Relaxed structures from a DFT study of interstitial H near the interface of Si4O5N2 on Si(001)

They can include metastable forms and reference structures, such as a clean host or a free molecule. Learned potentials proposed many of the starting structures, and made any amorphous part.

A periodic cell (H7N22O54Si154, net moment 1 μB), relaxed in HSE06:
237
Lattice="11.5491 0 0 0 11.5491 0 -0.5436 -0.5228 28.8671" pbc="T T T"
O 6.626 3.573 0.025
O 10.846 7.224 0.109
O 0.413 11.341 0.305
O 3.316 11.322 0.332
Si 10.321 11.386 0.519
Si 4.959 11.263 0.604
Si 2.291 3.59 0.668
O 5.191 6.04 0.681
Si 4.588 7.539 0.692
Si 9.474 3.744 0.808
Si 5.253 3.422 0.901
Si 9.424 7.39 0.97
Si 2.288 7.593 1.047
Si 1.862 11.357 1.127
Si 9.673 1.711 1.927
O 5.555 8.106 1.87
Si 9.569 9.533 1.959
Si 5.543 1.494 2.084
Si 1.847 5.538 2.071
Si 1.901 1.839 2.233
Si 5.454 5.317 2.178
Si 9.443 5.522 2.297
Si 5.551 9.697 2.301
Si 1.839 9.437 2.399
Si 7.625 1.719 3.276
Si 7.643 9.657 3.4
Si 11.452 1.822 3.482
Si 7.436 5.608 3.473
Si 11.461 5.584 3.485
Si 11.359 9.443 3.53
Si 3.767 1.748 3.615
Si 3.643 5.626 3.603
Si 3.711 9.6 3.757
Si 7.542 7.624 4.734
Si 7.624 -0.062 4.833
Si 7.532 3.641 4.763
Si 11.426 11.42 4.83
Si 3.734 3.697 4.935
Si 11.419 3.702 4.885
Si 11.41 7.515 4.864
Si 3.72 7.573 4.936
Si 3.688 -0.066 5.06
Si 9.519 -0.102 6.209
Si 5.677 3.676 6.237
Si 9.451 3.7 6.183
Si 9.447 7.546 6.165
Si 1.77 7.567 6.248
Si 5.681 7.572 6.212
Si 5.7 11.431 6.235
Si 1.783 3.688 6.261
Si 1.725 11.433 6.286
Si 9.48 9.49 7.533
Si 1.753 1.787 7.633
Si 5.656 1.769 7.61
Si 9.487 1.795 7.588
Si 1.78 5.636 7.6
Si 5.678 5.634 7.568
Si 9.45 5.634 7.555
Si 1.756 9.495 7.588
Si 5.654 9.495 7.576
Si 3.71 1.756 8.936
Si -0.166 5.64 8.939
Si 3.731 5.641 8.935
Si -0.161 9.504 8.928
Si 3.693 9.504 8.905
Si 7.573 9.502 8.93
Si -0.156 1.786 8.976
Si 7.566 1.764 8.957
Si 7.563 5.638 8.962
Si 3.688 -0.158 10.305
Si 7.551 -0.15 10.337
Si -0.15 -0.148 10.334
Si -0.149 3.704 10.304
Si 3.713 3.682 10.27
Si 7.547 3.688 10.284
Si -0.147 7.597 10.283
Si 3.691 7.601 10.274
Si 7.559 7.591 10.292
Si 1.796 3.666 11.64
Si 5.623 3.688 11.636
Si 9.461 3.651 11.623
Si 9.489 7.617 11.637
Si 5.611 7.667 11.623
Si 1.788 -0.162 11.701
Si 5.591 -0.152 11.676
Si 9.48 -0.144 11.698
Si 1.771 7.569 11.665
Si 9.504 5.622 12.842
Si 5.558 5.697 12.848
Si 5.583 1.765 13.025
Si 1.776 5.594 12.964
Si 1.766 1.766 13.065
Si 9.462 1.772 13.064
Si 1.82 9.47 13.089
Si 5.635 9.53 13.121
Si 9.467 9.503 13.085
Si 7.536 5.778 14.034
Si -0.193 5.444 14.249
Si 3.713 5.676 14.305
Si -0.165 1.721 14.443
Si 7.498 1.729 14.385
Si 3.69 1.819 14.44
Si -0.136 9.429 14.408
Si 3.728 9.464 14.531
Si 7.573 9.635 14.521
Si 7.34 3.865 15.279
Si -0.112 7.367 15.528
Si 7.54 7.548 15.576
Si 3.621 3.814 15.743
Si -0.178 -0.22 15.811
Si 3.739 -0.094 15.818
Si -0.254 3.623 15.834
Si 3.746 7.472 15.864
Si 7.626 -0.004 16.063
Si 9.07 3.859 16.745
Si 5.631 4.45 16.785
Si 9.49 7.075 16.758
Si 5.79 6.799 16.931
Si 1.7 6.875 16.921
Si 1.752 0.194 17.023
H 1.739 1.694 17.023
Si 1.712 4.373 17.061
Si 5.576 -0.03 17.316
N 9.291 5.427 17.404
Si 9.683 -0.025 17.478
O 8.296 2.761 17.771
O 1.397 7.835 18.225
O 5.356 10.124 18.209
O 6.038 3.956 18.332
N 5.643 1.353 18.431
N 9.759 7.634 18.393
O 9.479 10.233 18.438
O 1.981 3.709 18.547
O 6.286 6.982 18.487
O 10.229 1.118 18.553
Si 6.896 2.605 18.602
Si 9.693 6.014 18.936
Si 1.839 -0.05 19.358
Si 9.381 8.938 19.396
O 11.122 5.453 19.45
N 3.555 -0.097 19.609
O 3.419 8.674 19.573
Si 4.424 9.95 19.551
Si 1.814 8.372 19.683
Si 4.532 1.327 19.791
Si 7.133 7.076 19.866
N 1.037 1.487 19.951
Si 1.912 3.039 20.025
N 7.794 8.68 19.991
N 1.188 9.987 20.044
Si 10.863 1.312 20.053
O 7.394 2.328 20.106
N 8.475 5.935 20.11
N 3.468 2.519 20.574
O 1.351 7.102 20.672
O 10.369 9.012 20.729
O 7.552 -0.286 20.801
Si 0.434 5.707 20.805
O 5.413 9.72 20.806
O 10.613 -0.025 20.912
O 10.149 2.471 20.942
H 6.132 6.854 20.911
O 1.309 4.298 20.96
Si 7.016 9.757 21.051
Si 7.035 1.196 21.23
Si -0.107 10.169 21.165
N 5.356 1.167 21.341
Si 8.995 5.652 21.715
N 10.73 5.877 22.009
H 2.901 0.485 22.066
Si 3.859 1.593 22.067
O 8.618 4.158 22.205
Si 9.234 2.671 22.288
O 7.969 1.663 22.46
O 8.06 6.694 22.534
O 7.326 9.281 22.579
O 0.509 10.303 22.665
O 5.6 7.495 23.324
Si 7.201 7.831 23.287
O 3.902 2.014 23.643
O 10.11 2.46 23.624
H 1.188 4.681 23.716
Si 10.931 6.154 23.698
H 6.991 4.488 24.138
O 10.777 7.736 24.056
Si 0.946 10.847 24.151
O 2.436 -0.082 24.336
N 0.809 5.419 24.292
O 3.164 8.135 24.312
O 9.606 5.535 24.418
O -0.03 0.502 24.582
Si 4.648 7.561 24.629
Si 3.527 0.987 24.89
N 7.803 7.749 24.888
Si 10.44 1.627 24.967
N 7.015 5.026 24.992
N 0.831 9.463 25.148
Si 8.329 6.085 25.249
O 4.833 0.142 25.338
O 4.503 6.066 25.272
Si 10.863 8.723 25.345
Si 2.142 8.465 25.549
O 9.754 9.881 25.468
O 9.162 0.883 25.628
N 5.331 8.605 25.808
Si 1.29 5.491 25.948
O 11.011 2.675 26.046
Si 5.645 5.166 26.001
Si 7.018 8.785 26.024
N 7.245 10.492 26.017
O 3.01 1.875 26.143
O 1.755 7.022 26.181
Si 8.862 10.977 26.274
O 2.414 4.408 26.376
N 5.032 3.643 26.508
Si 5.86 -0.173 26.568
O 10.824 7.844 26.692
O 2.909 9.292 26.693
H 7.625 3.388 26.927
N 8.796 6.086 26.885
Si 3.402 3.25 26.951
N -0.063 5.192 26.985
O 6.391 1.234 27.113
Si 4.418 9.052 27.181
Si 6.339 2.83 27.315
O 6.232 5.936 27.325
Si -0.439 3.559 27.39
Si 10.385 6.442 27.379
O 7.388 8.294 27.532
Si 7.552 6.703 27.902
N 5.064 10.502 27.852
O 9.194 10.981 27.868
O 4.401 7.849 28.238
O 0.721 2.891 28.287
O 9.775 3.491 28.293
H 1.19 7.27 28.564
N 3.3 3.02 28.7

A periodic cell (H7N22O54Si154, charge -1), relaxed in HSE06:
237
Lattice="11.5491 0 0 0 11.5491 0 -0.5436 -0.5228 28.8671" pbc="T T T"
O 10.882 7.316 0.151
O 0.413 11.336 0.3
O 3.313 11.315 0.337
Si 10.32 11.429 0.523
Si 2.246 3.568 0.64
Si 9.06 3.811 0.572
O 5.187 6.058 0.612
Si 4.955 11.271 0.623
Si 4.581 7.552 0.683
Si 5.3 3.347 0.77
Si 9.448 7.435 1.008
Si 2.284 7.583 1.048
Si 1.855 11.353 1.125
H 7.686 3.533 1.385
Si 9.629 1.811 1.808
O 5.567 8.104 1.853
Si 5.515 5.255 2.046
Si 1.823 5.515 2.041
Si 9.555 9.578 1.958
Si 5.548 1.503 2.084
Si 1.879 1.837 2.223
Si 9.398 5.487 2.205
Si 5.551 9.692 2.299
Si 1.826 9.43 2.393
Si 7.642 1.72 3.223
Si 11.398 1.849 3.404
Si 7.433 5.629 3.419
Si 11.413 5.568 3.413
Si 7.635 9.668 3.405
Si 3.682 5.572 3.507
Si 11.341 9.456 3.517
Si 3.757 1.739 3.591
Si 3.704 9.579 3.745
Si 7.524 3.649 4.702
Si 7.518 7.621 4.712
Si 7.609 -0.037 4.815
Si 11.403 3.706 4.841
Si 11.377 7.496 4.809
Si 11.395 11.453 4.782
Si 3.731 3.689 4.902
Si 3.721 7.523 4.876
Si 3.676 -0.075 5.037
Si 9.435 3.705 6.142
Si 9.429 7.543 6.135
Si 1.7 -0.104 6.243
Si 9.503 -0.097 6.186
Si 1.77 3.691 6.218
Si 5.679 3.676 6.198
Si 1.756 7.545 6.183
Si 5.662 7.57 6.187
Si 5.688 11.435 6.216
Si 5.67 5.631 7.539
Si 9.439 5.633 7.526
Si 1.738 9.488 7.528
Si 9.471 9.49 7.503
Si 1.745 1.793 7.6
Si 5.647 1.777 7.584
Si 9.476 1.804 7.559
Si 1.768 5.635 7.566
Si 5.636 9.495 7.55
Si -0.164 1.792 8.947
Si 3.699 1.766 8.91
Si 7.558 1.77 8.933
Si 3.72 5.643 8.904
Si 7.554 5.64 8.937
Si 11.374 5.641 8.911
Si -0.166 9.5 8.894
Si 3.67 9.508 8.869
Si 7.561 9.502 8.901
Si 3.702 3.689 10.25
Si 3.679 7.607 10.245
Si 3.676 -0.153 10.277
Si -0.155 -0.147 10.302
Si 7.544 -0.147 10.312
Si -0.155 3.709 10.282
Si 7.54 3.693 10.265
Si -0.152 7.599 10.258
Si 7.551 7.594 10.268
Si 1.788 3.674 11.625
Si 5.615 3.696 11.617
Si 9.456 3.658 11.605
Si 1.765 7.573 11.644
Si 9.483 7.622 11.615
Si 5.602 7.674 11.598
Si 1.78 -0.155 11.679
Si 5.583 -0.147 11.653
Si 9.475 -0.14 11.673
Si 9.501 5.63 12.827
Si 5.552 5.707 12.832
Si 1.76 1.773 13.049
Si 5.577 1.772 13.008
Si 9.459 1.776 13.045
Si 1.771 5.603 12.951
Si 1.816 9.476 13.071
Si 5.63 9.537 13.101
Si 9.464 9.509 13.065
Si 7.532 5.789 14.021
Si -0.197 5.457 14.239
Si 3.71 5.686 14.295
Si -0.17 1.729 14.431
Si 7.495 1.739 14.37
Si 3.686 1.827 14.427
Si -0.14 9.437 14.394
Si 3.725 9.472 14.517
Si 7.57 9.64 14.505
Si 7.343 3.877 15.268
Si -0.113 7.378 15.524
Si 7.543 7.556 15.569
Si 3.622 3.824 15.733
Si -0.179 -0.214 15.801
Si 3.736 -0.086 15.807
Si -0.254 3.635 15.823
Si 3.749 7.482 15.858
Si 7.625 0.003 16.05
Si 9.073 3.877 16.738
Si 5.635 4.46 16.778
Si 9.492 7.09 16.765
Si 5.797 6.81 16.931
Si 1.7 6.891 16.919
Si 1.75 0.198 17.019
H 1.738 1.698 17.019
Si 1.713 4.385 17.054
Si 5.575 -0.022 17.305
N 9.296 5.44 17.41
Si 9.684 -0.018 17.471
O 8.299 2.772 17.756
O 1.398 7.851 18.226
O 5.355 10.134 18.203
O 6.043 3.962 18.324
N 5.644 1.363 18.418
N 9.761 7.65 18.4
O 9.478 10.247 18.441
O 10.236 1.134 18.536
O 1.982 3.722 18.54
O 6.303 6.992 18.485
Si 6.901 2.61 18.589
Si 9.696 6.028 18.945
Si 1.842 -0.037 19.358
Si 9.385 8.955 19.407
O 11.126 5.471 19.46
Si 4.427 9.963 19.548
N 3.558 -0.083 19.602
O 3.419 8.689 19.567
Si 1.813 8.387 19.686
Si 4.537 1.341 19.784
N 1.041 1.502 19.943
Si 7.141 7.085 19.874
Si 10.866 1.333 20.039
Si 1.918 3.055 20.021
N 7.799 8.69 20.002
O 7.408 2.323 20.088
N 8.482 5.947 20.121
N 1.192 10.004 20.055
N 3.475 2.534 20.565
O 1.355 7.118 20.674
O 10.377 9.038 20.739
O 7.556 -0.285 20.816
Si 0.436 5.722 20.819
O 5.414 9.731 20.802
O 10.606 -0.005 20.891
O 10.155 2.493 20.926
H 6.131 6.863 20.91
O 1.316 4.312 20.957
Si 7.015 9.76 21.068
Si 7.047 1.205 21.226
Si -0.103 10.202 21.178
N 5.367 1.185 21.327
Si 9.004 5.669 21.733
N 10.74 5.895 22.026
H 2.914 0.509 22.066
Si 3.875 1.614 22.065
O 8.632 4.17 22.207
Si 9.252 2.686 22.287
O 7.983 1.679 22.45
O 8.064 6.713 22.536
O 7.309 9.28 22.594
O 0.51 10.391 22.674
O 5.608 7.473 23.349
Si 7.2 7.83 23.316
O 3.938 2.044 23.632
O 10.139 2.463 23.607
Si 10.936 6.176 23.724
H 1.153 4.663 23.776
O 10.789 7.758 24.073
Si 0.966 10.909 24.174
O 2.469 -0.037 24.343
H 7.072 4.379 24.311
N 0.814 5.446 24.317
O 3.194 8.11 24.328
O 9.602 5.56 24.425
O 0.013 0.571 24.645
Si 4.676 7.535 24.674
Si 3.557 1.04 24.903
N 7.8 7.761 24.913
Si 10.439 1.677 24.993
N 7.072 4.99 25.112
N 0.852 9.496 25.127
O 4.57 6.046 25.33
Si 8.351 6.101 25.307
O 4.868 0.227 25.386
Si 10.883 8.758 25.356
Si 2.162 8.494 25.541
O 9.76 9.907 25.455
O 9.161 0.899 25.601
N 5.342 8.623 25.824
Si 1.296 5.529 25.979
Si 7.024 8.827 26.044
N 7.244 10.543 26.032
O 3.019 1.955 26.115
O 10.908 2.769 26.068
Si 5.704 5.162 26.118
O 1.764 7.064 26.189
Si 8.87 11.005 26.272
O 2.445 4.468 26.379
Si 5.885 -0.098 26.631
N 5.068 3.686 26.704
O 10.869 7.902 26.714
O 2.923 9.355 26.662
N 8.844 6.167 26.924
Si 3.393 3.297 26.991
N -0.04 5.239 27.028
O 6.404 1.291 27.245
Si 4.42 9.097 27.181
Si -0.472 3.608 27.45
O 6.264 6.051 27.367
Si 10.429 6.506 27.426
O 7.426 8.372 27.552
Si 6.119 2.801 27.805
Si 7.599 6.783 27.938
N 5.069 10.533 27.87
O 9.219 11.004 27.856
O 7.561 3.463 28.046
O 0.75 2.866 28.203
O 4.353 7.901 28.242
O 9.896 3.597 28.502
H 1.219 7.286 28.557
N 3.241 3.007 28.71

A periodic cell (H6N22O54Si154), relaxed in r2SCAN:
236
Lattice="11.5491 0 0 0 11.5491 0 -0.5436 -0.5228 28.8671" pbc="T T T"
Si 9.079 3.789 0.227
O 10.95 7.271 0.186
O 6.377 2.893 0.254
O 0.382 11.389 0.292
O 3.297 11.358 0.285
Si 10.283 11.434 0.485
O 5.158 6.037 0.62
Si 4.594 7.561 0.641
Si 4.942 11.316 0.598
Si 2.182 3.592 0.674
Si 9.49 7.456 1.006
Si 2.283 7.616 0.989
Si 5.039 3.275 1.088
Si 1.842 11.384 1.097
Si 9.457 1.825 1.717
O 5.526 8.103 1.863
Si 9.256 5.428 2.049
Si 1.753 5.563 2.007
Si 9.55 9.592 1.954
Si 5.379 5.301 2.119
Si 1.794 1.846 2.241
Si 5.34 1.399 2.308
Si 5.521 9.71 2.267
Si 1.807 9.45 2.351
Si 7.513 1.728 3.257
Si 11.296 5.526 3.325
Si 11.265 1.872 3.351
Si 7.358 5.601 3.396
Si 7.603 9.667 3.376
Si 3.556 5.611 3.546
Si 11.327 9.462 3.499
Si 3.56 1.708 3.747
Si 3.664 9.603 3.725
Si 7.454 3.653 4.727
Si 7.475 7.615 4.679
Si 7.552 -0.057 4.814
Si 11.322 3.706 4.815
Si 11.293 7.474 4.752
Si 11.311 11.461 4.756
Si 3.638 3.717 4.94
Si 3.643 7.559 4.885
Si 3.564 11.421 5.119
Si 9.376 3.705 6.148
Si 9.373 7.537 6.118
Si 9.441 -0.105 6.188
Si 1.676 3.696 6.231
Si 5.603 3.683 6.212
Si 1.664 7.533 6.166
Si 5.609 7.56 6.165
Si 5.622 11.427 6.221
Si 1.581 11.424 6.278
Si 5.615 5.636 7.545
Si 9.386 5.634 7.527
Si 1.633 9.459 7.541
Si 5.586 9.479 7.545
Si 9.412 9.478 7.503
Si 1.675 1.788 7.609
Si 5.592 1.772 7.587
Si 9.424 1.799 7.561
Si 1.696 5.637 7.573
Si 3.642 1.756 8.909
Si 7.506 1.764 8.935
Si 3.66 5.636 8.903
Si 7.503 5.635 8.94
Si 11.314 5.638 8.927
Si 3.604 9.489 8.85
Si 7.506 9.488 8.904
Si 11.305 9.478 8.922
Si 11.326 1.784 8.963
Si 3.629 7.596 10.245
Si 3.628 -0.171 10.267
Si 7.499 -0.158 10.312
Si 11.343 -0.159 10.315
Si 3.657 3.68 10.251
Si 7.498 3.686 10.268
Si 11.345 3.701 10.296
Si 7.506 7.583 10.277
Si 11.339 7.582 10.285
Si 9.41 3.647 11.618
Si 1.748 3.66 11.632
Si 5.574 3.687 11.62
Si 9.431 7.602 11.638
Si 5.556 7.659 11.601
Si 1.741 -0.173 11.681
Si 5.538 -0.162 11.651
Si 9.427 -0.155 11.684
Si 1.723 7.558 11.654
Si 9.457 5.611 12.85
Si 5.519 5.695 12.843
Si 5.547 1.757 13.008
Si 1.74 5.586 12.963
Si 1.732 1.754 13.054
Si 9.424 1.761 13.056
Si 1.788 9.461 13.078
Si 5.598 9.522 13.105
Si 9.428 9.493 13.077
Si 7.494 5.772 14.049
Si -0.229 5.434 14.248
Si 3.683 5.67 14.31
Si -0.197 1.705 14.437
Si 7.463 1.723 14.382
Si 3.663 1.809 14.432
Si -0.167 9.417 14.397
Si 3.701 9.455 14.527
Si 7.539 9.619 14.517
Si 7.318 3.855 15.294
Si -0.131 7.36 15.525
Si 7.521 7.544 15.6
Si 3.608 3.803 15.746
Si -0.186 -0.241 15.809
Si 3.736 -0.103 15.815
Si -0.27 3.607 15.833
Si 3.732 7.468 15.877
Si 7.62 -0.019 16.056
Si 9.066 3.853 16.75
Si 5.617 4.437 16.812
Si 9.486 7.077 16.778
Si 1.682 6.871 16.924
Si 1.75 0.17 17.023
H 1.727 1.668 17.037
Si 5.779 6.79 16.964
Si 1.7 4.363 17.063
Si 5.585 -0.049 17.312
N 9.294 5.42 17.417
Si 9.686 -0.05 17.481
O 8.309 2.751 17.783
O 1.374 7.831 18.229
O 5.373 10.099 18.207
N 5.662 1.33 18.438
O 6.043 3.941 18.357
N 9.788 7.624 18.416
O 10.251 1.1 18.542
O 1.987 3.699 18.547
O 6.295 6.956 18.522
O 9.48 10.224 18.466
Si 6.909 2.589 18.614
Si 9.722 5.997 18.949
Si 1.86 -0.067 19.357
Si 9.403 8.924 19.426
O 11.153 5.434 19.465
N 3.574 -0.119 19.621
O 3.431 8.65 19.556
Si 4.442 9.924 19.552
Si 1.823 8.359 19.682
Si 4.554 1.304 19.802
Si 7.159 7.044 19.896
Si 10.886 1.304 20.042
N 1.062 1.472 19.951
Si 1.938 3.024 20.026
N 7.815 8.65 20.018
N 1.201 9.975 20.043
O 7.414 2.309 20.118
N 8.514 5.913 20.134
N 3.5 2.514 20.569
O 1.381 7.088 20.68
O 7.571 -0.313 20.813
Si 0.472 5.687 20.821
O 10.39 9.012 20.766
O 5.427 9.689 20.813
O 10.635 -0.019 20.932
O 10.161 2.488 20.887
O 1.349 4.28 20.974
H 6.172 6.814 20.952
Si 7.031 9.731 21.071
Si 7.063 1.174 21.245
Si -0.074 10.173 21.183
N 5.381 1.148 21.358
Si 9.053 5.632 21.738
N 10.79 5.849 22.047
H 2.911 0.528 22.1
Si 3.893 1.616 22.08
O 8.651 4.146 22.23
Si 9.277 2.661 22.26
O 8.021 1.641 22.462
O 8.139 6.679 22.567
O 7.337 9.256 22.604
O 0.6 10.323 22.663
Si 7.266 7.802 23.317
O 5.681 7.404 23.382
O 10.217 2.448 23.546
O 3.955 2.071 23.648
Si 11.019 6.127 23.741
H 1.319 4.693 23.76
O 10.863 7.71 24.108
Si 1.069 10.864 24.148
N 0.923 5.425 24.336
O 3.277 8.082 24.35
O 2.559 -0.061 24.385
H 7.112 4.381 24.383
O 9.695 5.507 24.473
O 0.102 0.53 24.562
Si 4.757 7.516 24.706
Si 3.633 1.048 24.916
Si 10.571 1.664 24.909
N 7.883 7.74 24.913
N 0.941 9.472 25.132
N 7.171 4.946 25.219
O 4.971 0.248 25.345
Si 8.445 6.091 25.327
O 4.658 6.038 25.414
Si 10.971 8.744 25.361
O 9.856 9.907 25.425
O 9.304 0.931 25.601
Si 2.255 8.49 25.564
N 5.431 8.637 25.822
O -0.376 2.768 25.916
N 7.337 10.548 25.945
Si 1.423 5.522 25.994
Si 7.116 8.842 26.007
O 3.165 1.95 26.181
Si 5.794 5.173 26.213
O 1.877 7.057 26.232
Si 8.957 11.019 26.212
O 2.564 4.456 26.459
Si 6.019 -0.053 26.561
O 3.016 9.379 26.668
O 10.956 7.927 26.755
N 5.224 3.69 26.865
N 8.926 6.196 26.949
O 6.717 1.349 26.986
N 0.048 5.247 27.014
Si 3.524 3.281 27.08
Si 4.523 9.15 27.178
Si -0.392 3.603 27.296
Si 10.519 6.518 27.444
O 6.36 6.061 27.461
O 7.509 8.431 27.534
Si 6.506 2.787 27.726
O 9.228 11.001 27.812
Si 7.69 6.858 27.95
N 5.153 10.631 27.852
O 9.742 3.537 28.036
O 4.462 7.939 28.239
O 0.64 2.85 28.278
H 1.217 7.344 28.504
N 3.212 2.985 28.782
